Relaxed point defects in TiMgCu2Te4 (P-42m)

Each is one defect in a periodic cell, named by the atoms that it adds and removes. Nearby atoms may have rearranged, and its site needn't be the most stable one. Unless it was free, the lattice is the bulk crystal's, which may come from another functional.

One interstitial H atom (Cu24HMg12Te48Ti12, charge +1), relaxed in r2SCAN+rVV10:
97
Lattice="-5.9233 -11.8467 -6.5127 5.9233 -11.8467 6.5127 -11.8467 5.9233 6.5127" pbc="T T T"
Mg -5.945 -11.871 -3.238
Te -1.55 -16.232 -1.498
Te -4.386 -13.396 -1.499
Te -7.474 -10.31 -1.506
Te -1.565 -10.297 -1.488
Te -4.383 -7.462 -1.505
Te -10.306 -7.443 -1.493
Te -1.536 -4.384 -1.529
Ti -0.013 -23.679 0.003
Cu -0.013 -20.729 -0.003
Cu -2.971 -17.773 0.014
Ti -0.003 -17.775 0.003
Cu -5.927 -14.815 0.012
Cu -8.89 -11.852 0.008
Cu -2.97 -11.856 0.02
Ti -5.929 -11.849 0.006
Ti -0.006 -11.844 0.012
Cu -11.841 -8.891 -0.01
Cu -5.931 -8.885 -0.004
Cu -0.002 -8.882 0.008
Ti -11.84 -5.917 0.002
Cu -8.869 -5.914 0.022
Ti -5.922 -5.92 0.004
Cu -2.959 -5.915 -0.001
Cu -5.928 -2.959 -0.002
Cu -14.853 -5.959 0.081
Te -1.545 -19.311 1.518
Te -4.4 -16.239 1.535
Te -7.474 -13.394 1.517
Te -1.54 -13.397 1.518
Te -10.306 -10.305 1.517
Te -4.391 -10.303 1.517
Te -13.364 -7.475 1.508
Te -7.462 -7.465 1.523
Te -1.54 -7.453 1.511
Te -16.257 -4.371 1.545
Te -4.381 -4.375 1.51
Te -7.464 -1.545 1.522
Te -1.545 -1.543 1.5
Te -10.301 -4.411 1.563
Mg -5.938 -17.838 3.211
Mg -5.954 -11.83 3.237
Mg 0.003 -17.771 3.258
Mg -0.003 -11.851 3.26
Mg -11.864 -11.841 3.254
Mg -11.897 -5.927 3.306
Mg -5.922 -5.911 3.258
Mg 0 -5.918 3.257
Mg -11.83 -0.017 3.264
Mg -5.92 -0.004 3.259
Te -7.619 -16.309 4.958
Te -1.545 -16.227 5.003
Te -10.322 -13.395 4.988
Te -4.365 -13.355 4.984
Te 1.539 -13.389 5.004
Te -7.474 -10.296 5.005
Te -1.549 -10.31 5.004
Te 4.367 -10.304 5.004
Te -10.312 -7.459 5.001
Te -4.388 -7.462 4.996
Te 1.538 -7.464 5.005
Te -7.472 -4.382 5.003
Te -1.544 -4.379 5.002
Te -10.299 -1.551 5.006
Te -4.386 -1.545 5.005
Te -7.464 1.544 4.994
H -5.613 -15.99 5.459
Cu -5.903 -14.834 6.485
Cu -8.884 -11.868 6.495
Ti -5.918 -11.823 6.495
Cu -2.955 -11.84 6.539
Ti -0.002 -11.848 6.515
Cu 2.952 -11.846 6.517
Cu -11.843 -8.889 6.514
Cu -5.931 -8.872 6.509
Cu -0.004 -8.889 6.507
Cu -8.893 -5.918 6.518
Ti -5.929 -5.921 6.511
Cu -2.974 -5.915 6.505
Ti -0.011 -5.928 6.509
Cu -5.934 -2.959 6.51
Ti -11.842 0.001 6.507
Cu -8.886 0.007 6.511
Ti -5.924 0.001 6.512
Cu -11.848 2.962 6.507
Te -7.442 -13.42 7.992
Te -10.29 -10.322 8.02
Te -4.397 -10.299 8.024
Te 1.536 -10.303 8.028
Te -7.473 -7.461 8.025
Te -1.573 -7.483 8.004
Te -10.311 -4.382 8.033
Te -4.388 -4.377 8.024
Te -7.471 -1.535 8.02
Te -10.305 1.548 8.021
Mg -5.94 -5.911 9.76
Te -4.376 -7.448 11.511

One interstitial H atom (Cu24HMg12Te48Ti12, charge -1), loosely relaxed in r2SCAN+rVV10:
97
Lattice="-5.9233 -11.8467 -6.5127 5.9233 -11.8467 6.5127 -11.8467 5.9233 6.5127" pbc="T T T"
Ti -5.922 -11.848 -6.509
Mg -5.929 -11.843 -3.245
Te -1.561 -16.228 -1.503
Te -4.396 -13.389 -1.493
Te -7.477 -10.308 -1.505
Te -10.321 -7.449 -1.482
Te -4.393 -7.448 -1.515
Te -1.556 -4.381 -1.506
Te -1.627 -10.227 -1.437
Cu 0.005 -20.731 0.015
Ti -5.933 -17.761 0.044
Cu -2.973 -17.755 0.038
Ti -0.007 -17.757 -0.001
Cu -5.921 -14.811 0.033
Cu -8.893 -11.853 0.009
Ti -11.848 -11.84 0
Ti -5.938 -11.848 0.013
Cu -2.994 -11.845 0.037
Ti -0.04 -11.81 -0.019
Cu -11.861 -8.856 0.009
Cu -5.931 -8.879 -0.005
Cu -0.021 -8.857 0.046
Cu -8.918 -5.908 0.007
Ti -5.937 -5.917 0
Cu -2.979 -5.912 0.012
Ti -0.017 -5.912 0.017
Cu -5.936 -2.952 -0.013
Cu -0.014 -2.956 -0.001
Cu -14.785 -6.013 0.059
Ti -11.924 -5.846 0.25
H -12.849 -4.926 1.444
Te -1.529 -19.299 1.527
Te -7.475 -13.388 1.528
Te -1.538 -13.385 1.507
Te -10.308 -10.307 1.506
Te -4.415 -10.3 1.536
Te -7.469 -7.464 1.5
Te -16.227 -4.406 1.516
Te -4.405 -4.37 1.52
Te -7.459 -1.517 1.509
Te -1.547 -1.535 1.517
Te -4.405 -16.235 1.566
Te -13.435 -7.649 1.596
Te -1.558 -7.431 1.55
Te -10.12 -4.331 1.597
Mg -12.08 -5.685 3.132
Mg -5.939 -5.932 3.25
Mg 0.006 -17.736 3.254
Mg -5.937 -11.856 3.273
Mg -11.854 -11.825 3.257
Mg -0.012 -11.837 3.251
Mg -0.002 -5.901 3.286
Mg -11.859 0.003 3.263
Mg -5.921 0.013 3.261
Mg -5.946 -17.752 3.379
Te -10.417 -7.357 4.896
Te -1.549 -16.231 4.998
Te -10.318 -13.377 5.006
Te -4.376 -13.379 5.012
Te 1.534 -13.376 4.996
Te -7.475 -10.305 5.007
Te -1.536 -10.287 5.006
Te 4.388 -10.302 5.004
Te -4.389 -7.455 5.007
Te 1.528 -7.446 5.032
Te -7.471 -4.382 4.994
Te -1.549 -4.381 5.034
Te -10.329 -1.533 5.02
Te -4.39 -1.544 5
Te -7.459 1.543 5
Te -7.487 -16.207 5.077
Cu -8.886 -11.849 6.526
Ti -5.924 -11.843 6.517
Cu -2.964 -11.823 6.516
Ti 0.004 -11.831 6.512
Cu 2.959 -11.839 6.512
Cu -5.933 -8.879 6.512
Cu -0.014 -8.87 6.544
Cu -11.839 -8.848 6.466
Cu -8.926 -5.936 6.468
Ti -5.939 -5.917 6.509
Cu -2.97 -5.932 6.542
Cu -5.938 -2.957 6.512
Cu -8.894 0.014 6.509
Cu -5.832 -14.829 6.571
Te -7.445 -13.39 8.024
Te -10.313 -10.277 8.003
Te -4.394 -10.296 8.035
Te 1.544 -10.3 8.03
Te -7.494 -7.456 8.003
Te -10.312 -4.386 8.02
Te -4.408 -4.386 8.036
Te -7.471 -1.527 8.028
Te -10.32 1.547 8.032
Te -1.539 -7.446 8.072
Mg -5.942 -5.944 9.771
Te -4.387 -7.468 11.518

One interstitial H atom (Cu24HMg12Te48Ti12, atomic moments summing to 0.7 μB), relaxed in r2SCAN+rVV10:
97
Lattice="-5.9233 -11.8467 -6.5127 5.9233 -11.8467 6.5127 -11.8467 5.9233 6.5127" pbc="T T T"
Mg -5.937 -11.867 -3.259
Te -1.53 -16.226 -1.508
Te -4.376 -13.389 -1.517
Te -7.463 -10.305 -1.522
Te -1.537 -10.316 -1.504
Te -4.38 -7.464 -1.524
Te -10.304 -7.416 -1.53
Te -1.538 -4.408 -1.547
Ti -11.827 -5.811 -0.073
Ti -5.912 -17.767 -0.003
Cu -2.95 -17.77 0.002
Cu -5.916 -14.807 -0.005
Cu -2.95 -11.862 0.006
Ti -11.836 -11.827 -0.016
Cu -8.882 -11.838 -0.004
Ti -5.918 -11.845 -0.013
Cu -5.919 -8.886 -0.015
Cu -11.84 -8.831 -0.014
Cu -14.841 -5.95 0.02
Ti -5.916 -5.928 -0.003
Cu -2.955 -5.927 -0.009
Cu -5.921 -2.96 -0.005
Cu -0.02 -2.976 -0.018
Cu -8.883 -5.917 0.05
Te -1.532 -19.312 1.508
Te -4.374 -16.218 1.507
Te -7.463 -13.385 1.501
Te -1.523 -13.401 1.514
Te -10.302 -10.28 1.493
Te -4.372 -10.303 1.497
Te -7.447 -7.475 1.515
Te -1.53 -7.463 1.503
Te -13.374 -7.431 1.506
Te -16.254 -4.389 1.52
Te -4.373 -4.384 1.504
Te -1.552 -1.554 1.5
Te -7.452 -1.532 1.511
Te -10.258 -4.397 1.637
Mg -11.837 -11.824 3.241
Mg -5.933 -11.825 3.224
Mg 0.009 -5.921 3.249
Mg -11.855 -0.057 3.227
Mg -0.001 -17.76 3.255
Mg -5.95 -17.708 3.256
Mg 0.007 -11.845 3.252
Mg -11.857 -5.946 3.26
Mg -5.91 -5.924 3.251
Mg -5.919 0.013 3.252
Te -7.679 -16.256 4.918
Te -4.308 -13.333 4.925
Te -1.547 -16.235 5.016
Te -10.316 -13.395 4.978
Te 1.543 -13.39 4.995
Te -7.462 -10.318 4.998
Te -1.52 -10.289 4.999
Te 4.378 -10.31 4.989
Te -10.296 -7.475 5.004
Te -4.371 -7.467 4.997
Te 1.554 -7.459 4.998
Te -7.458 -4.386 4.992
Te -1.535 -4.384 4.998
Te -10.291 -1.548 4.993
Te -4.377 -1.532 4.991
Te -7.451 1.566 4.99
H -5.117 -16.192 5.566
Cu -5.806 -14.915 6.332
Cu -11.852 -14.814 6.5
Ti -11.835 -11.853 6.507
Cu -8.857 -11.896 6.502
Ti -5.884 -11.862 6.464
Ti 5.912 -11.854 6.505
Cu -2.932 -11.829 6.515
Ti 0.014 -11.84 6.509
Cu 2.962 -11.849 6.507
Cu -11.82 -8.901 6.523
Cu -5.917 -8.891 6.501
Cu 0.018 -8.878 6.516
Ti -11.834 -5.931 6.513
Cu -8.874 -5.928 6.509
Ti -5.915 -5.923 6.503
Cu -2.951 -5.927 6.516
Cu -11.836 -2.967 6.507
Cu -5.923 -2.953 6.498
Ti -11.838 -0.006 6.497
Cu -8.877 0.016 6.491
Te -7.385 -13.486 7.921
Te -10.264 -10.34 8.02
Te -4.39 -10.324 8.018
Te 1.557 -10.303 8.025
Te -7.453 -7.469 8.017
Te -1.524 -7.461 8.026
Te -10.291 -4.386 8.023
Te -4.379 -4.375 8.013
Te -7.455 -1.519 8.009
Te -10.305 1.544 8.008
Mg -5.917 -5.92 9.759
Te -4.397 -7.481 11.51
